Relaxed surfaces of LaNi2Zn3 (P6/mmm)

Miller indices refer to the conventional cell with roughly a = 8.9 Å, c = 4.2 Å. A slab's termination, or an adsorbate's site, needn't be the most stable one. Unless it was free, the lattice is the bulk crystal's, which may come from another functional.

A (11-20) slab (6 La, 12 Ni and 18 Zn atoms), relaxed in RPBE with the first 18 atoms held:
36
Lattice="4.2494 0 0 0 15.8765 0 0 0 23.461" pbc="T T F"
Zn 2.125 5.608 9.712
Zn 2.125 10.268 9.712
Zn 0 0 11.058
La 2.125 2.646 11.058
Ni 0 5.065 11.058
La 0 7.938 11.058
Ni 0 10.811 11.058
La 2.125 13.23 11.058
Zn 2.125 5.608 12.403
Zn 2.125 10.268 12.403
Zn 2.125 0 12.95
Ni 0 1.437 13.153
Ni 0 14.44 13.153
Zn 0 3.969 13.349
Zn 0 11.907 13.349
Ni 0 6.502 13.546
Ni 0 9.375 13.546
Zn 2.125 7.938 13.748
Zn 2.125 2.444 8.014
Zn 2.125 13.433 8.014
Zn 2.125 7.938 8.374
Zn 0 3.945 8.839
Ni 0 6.609 8.777
Ni 0 9.267 8.777
Zn 0 11.932 8.839
Zn 2.125 0 9.044
Ni 0 1.416 8.99
Ni 0 14.461 8.99
Zn 2.125 2.254 14.44
Zn 2.125 13.623 14.44
Ni 0 2.964 15.506
Ni 0 12.912 15.506
La 0 0 15.582
Zn 0 7.938 15.595
La 2.125 5.176 15.668
La 2.125 10.7 15.668

A (11-20) slab (6 La, 12 Ni and 18 Zn atoms), relaxed in RPBE with the first 18 atoms held:
36
Lattice="4.2494 0 0 0 15.8765 0 0 0 23.461" pbc="T T F"
Zn 2.125 2.444 6.764
Zn 2.125 13.433 6.764
Zn 2.125 7.938 7.124
Ni 0 6.609 7.527
Ni 0 9.267 7.527
Zn 0 3.945 7.589
Zn 0 11.932 7.589
Ni 0 1.416 7.74
Ni 0 14.461 7.74
Zn 2.125 0 7.794
Zn 2.125 5.608 8.462
Zn 2.125 10.268 8.462
Zn 0 0 9.808
La 2.125 2.646 9.808
Ni 0 5.065 9.808
La 0 7.938 9.808
Ni 0 10.811 9.808
La 2.125 13.23 9.808
Zn 2.125 5.618 11.209
Zn 2.125 10.258 11.209
Zn 2.125 0 11.748
Ni 0 1.391 11.931
Ni 0 14.486 11.931
Zn 0 3.952 12.01
Zn 0 11.925 12.01
Ni 0 6.4 12.463
Ni 0 9.477 12.463
Zn 2.125 7.938 12.593
Zn 2.125 2.239 13.181
Zn 2.125 13.637 13.181
Ni 0 2.963 14.198
Ni 0 12.914 14.198
La 0 0 14.374
La 2.125 5.131 14.445
Zn 0 7.938 14.41
La 2.125 10.745 14.445

A (11-20) slab (6 La, 12 Ni and 18 Zn atoms), relaxed in RPBE with the first 18 atoms held:
36
Lattice="4.2494 0 0 0 15.8765 0 0 0 23.461" pbc="T T F"
La 2.125 5.176 6.543
La 2.125 10.7 6.543
La 0 0 6.629
Zn 0 7.938 6.616
Ni 0 2.964 6.705
Ni 0 12.912 6.705
Zn 2.125 2.254 7.771
Zn 2.125 13.623 7.771
Zn 2.125 7.938 8.462
Ni 0 6.502 8.665
Ni 0 9.375 8.665
Zn 0 3.969 8.862
Zn 0 11.907 8.862
Ni 0 1.437 9.058
Ni 0 14.44 9.058
Zn 2.125 0 9.261
Zn 2.125 5.608 9.808
Zn 2.125 10.268 9.808
Zn 0 0 11.143
La 2.125 2.629 11.144
La 2.125 13.247 11.144
Ni 0 5.062 11.164
La 0 7.938 11.175
Ni 0 10.814 11.164
Zn 2.125 5.547 12.627
Zn 2.125 10.33 12.627
Zn 2.125 0 13.191
Ni 0 1.4 13.219
Ni 0 14.477 13.219
Zn 0 3.93 13.381
Zn 0 11.947 13.381
Ni 0 6.614 13.46
Ni 0 9.263 13.46
Zn 2.125 7.938 13.861
Zn 2.125 2.45 14.186
Zn 2.125 13.426 14.186

A (11-20) slab with N added as an adsorbate (12 La, 1 N, 24 Ni and 36 Zn atoms), relaxed in RPBE with the first 36 atoms held:
73
Lattice="8.4987 0 0 0 15.8765 0 0 0 23.461" pbc="T T F"
Zn 2.125 2.444 6.764
Zn 6.374 2.444 6.764
Zn 2.125 13.433 6.764
Zn 6.374 13.433 6.764
Zn 2.125 7.938 7.124
Zn 6.374 7.938 7.124
Ni 0 6.609 7.527
Ni 4.249 6.609 7.527
Ni 0 9.267 7.527
Ni 4.249 9.267 7.527
Zn 0 3.945 7.589
Zn 4.249 3.945 7.589
Zn 0 11.932 7.589
Zn 4.249 11.932 7.589
Ni 0 1.416 7.74
Ni 4.249 1.416 7.74
Ni 0 14.461 7.74
Ni 4.249 14.461 7.74
Zn 2.125 0 7.794
Zn 6.374 0 7.794
Zn 2.125 5.608 8.462
Zn 6.374 5.608 8.462
Zn 2.125 10.268 8.462
Zn 6.374 10.268 8.462
Zn 0 0 9.808
Zn 4.249 0 9.808
La 2.125 2.646 9.808
La 6.374 2.646 9.808
Ni 0 5.065 9.808
Ni 4.249 5.065 9.808
La 0 7.938 9.808
La 4.249 7.938 9.808
Ni 0 10.811 9.808
Ni 4.249 10.811 9.808
La 2.125 13.23 9.808
La 6.374 13.23 9.808
Zn 2.134 10.273 11.213
Zn 6.365 10.273 11.213
Zn 2.132 5.616 11.252
Zn 6.367 5.616 11.252
Zn 2.119 15.87 11.742
Zn 6.38 15.87 11.742
Ni 4.249 1.39 11.878
Ni 0 14.488 11.907
Ni 4.249 14.478 11.912
Ni 0 1.386 11.96
Zn 0 3.958 12.001
Zn 4.249 11.925 12.018
Zn 0 11.952 12.009
Zn 4.249 3.982 12.068
Ni 0 6.484 12.346
Ni 4.249 6.482 12.386
Ni 0 9.507 12.401
Ni 4.249 9.472 12.46
Zn 2.123 7.944 12.603
Zn 6.375 7.944 12.603
Zn 2.144 2.233 13.151
Zn 6.355 2.233 13.151
Zn 2.122 13.632 13.181
Zn 6.377 13.632 13.181
Ni 0 2.825 14.133
Ni 4.249 2.855 14.201
Ni 0 12.9 14.215
Ni 4.249 12.928 14.2
La 4.249 0.018 14.354
Zn 0 8.005 14.355
Zn 4.249 7.962 14.413
La 2.121 10.758 14.445
La 6.377 10.758 14.445
La 0 15.829 14.387
La 1.977 5.14 14.691
La 6.521 5.14 14.691
N 0 4.308 15.228

A (11-20) slab with N added as an adsorbate (12 La, 1 N, 24 Ni and 36 Zn atoms), relaxed in RPBE with the first 36 atoms held:
73
Lattice="8.4987 0 0 0 15.8765 0 0 0 23.461" pbc="T T F"
Zn 2.125 2.444 6.764
Zn 6.374 2.444 6.764
Zn 2.125 13.433 6.764
Zn 6.374 13.433 6.764
Zn 2.125 7.938 7.124
Zn 6.374 7.938 7.124
Ni 0 6.609 7.527
Ni 4.249 6.609 7.527
Ni 0 9.267 7.527
Ni 4.249 9.267 7.527
Zn 0 3.945 7.589
Zn 4.249 3.945 7.589
Zn 0 11.932 7.589
Zn 4.249 11.932 7.589
Ni 0 1.416 7.74
Ni 4.249 1.416 7.74
Ni 0 14.461 7.74
Ni 4.249 14.461 7.74
Zn 2.125 0 7.794
Zn 6.374 0 7.794
Zn 2.125 5.608 8.462
Zn 6.374 5.608 8.462
Zn 2.125 10.268 8.462
Zn 6.374 10.268 8.462
Zn 0 0 9.808
Zn 4.249 0 9.808
La 2.125 2.646 9.808
La 6.374 2.646 9.808
Ni 0 5.065 9.808
Ni 4.249 5.065 9.808
La 0 7.938 9.808
La 4.249 7.938 9.808
Ni 0 10.811 9.808
Ni 4.249 10.811 9.808
La 2.125 13.23 9.808
La 6.374 13.23 9.808
Zn 2.144 5.607 11.242
Zn 6.355 5.607 11.242
Zn 2.11 10.264 11.216
Zn 6.388 10.264 11.216
Zn 2.126 0.006 11.741
Zn 6.373 0.006 11.741
Ni 0 1.397 11.872
Ni 4.249 1.415 11.892
Ni 0 14.466 11.902
Ni 4.249 14.488 11.902
Zn 0 3.951 12.035
Zn 0 11.9 12.021
Zn 4.249 11.941 12.007
Zn 4.249 3.965 12.084
Ni 0 6.496 12.237
Ni 4.249 6.452 12.391
Ni 4.249 9.497 12.44
Zn 2.14 7.952 12.591
Zn 6.358 7.952 12.591
Ni 0 9.442 12.575
Zn 2.132 2.272 13.15
Zn 6.366 2.272 13.15
Zn 2.129 13.653 13.176
Zn 6.369 13.653 13.176
Ni 0 2.76 14.168
Ni 4.249 2.753 14.237
Ni 0 12.937 14.187
Ni 4.249 12.937 14.194
La 4.249 0.029 14.374
Zn 0 7.895 14.411
Zn 4.249 7.935 14.375
La 2.14 10.782 14.43
La 6.359 10.782 14.43
La 0 15.865 14.356
La 1.939 5.189 14.665
La 6.56 5.189 14.665
N 0 6.109 15.214
